Relaxed crystal structures

BaCa4Se5 (R-3m), relaxed in r2SCAN+rVV10:
{"group": "R-3m", "cell": {"a": 4.269, "c": 52.592}, "sites": [["Ba", "3a", 0, 0, 0], ["Ca", "6c", 0, 0, 0.4042], ["Ca", "6c", 0, 0, 0.1986], ["Se", "6c", 0, 0, 0.2941], ["Se", "6c", 0, 0, 0.1028], ["Se", "3b", 0, 0, 0.5]]}

Li4BaSe3 (R-3m), relaxed in r2SCAN+rVV10:
{"group": "R-3m", "cell": {"a": 4.361, "c": 32.646}, "sites": [["Ba", "3a", 0, 0, 0], ["Li", "6c", 0, 0, 0.1921], ["Li", "6c", 0, 0, 0.4217], ["Se", "6c", 0, 0, 0.271], ["Se", "3b", 0, 0, 0.5]]}

BaBeSiSe4 (Ama2), relaxed in r2SCAN:
{"group": "Ama2", "cell": {"a": 11.361, "b": 10.851, "c": 6.177}, "sites": [["Ba", "4a", 0, 0, 0], ["Be", "4b", 0.25, 0.1501, 0.4234], ["Si", "4b", 0.25, 0.2793, 1.0088], ["Se", "4b", 0.25, 0.1149, 0.7746], ["Se", "4b", 0.25, 0.4487, 0.7952], ["Se", "8c", 0.0997, 0.2493, 0.2508]]}

BaCa3Se4 (R-3m), relaxed in r2SCAN+rVV10:
{"group": "R-3m", "cell": {"a": 4.293, "c": 42.34}, "sites": [["Ba", "3a", 0, 0, 0], ["Ca", "6c", 0, 0, 0.2456], ["Ca", "3b", 0, 0, 0.5], ["Se", "6c", 0, 0, 0.3819], ["Se", "6c", 0, 0, 0.1272]]}
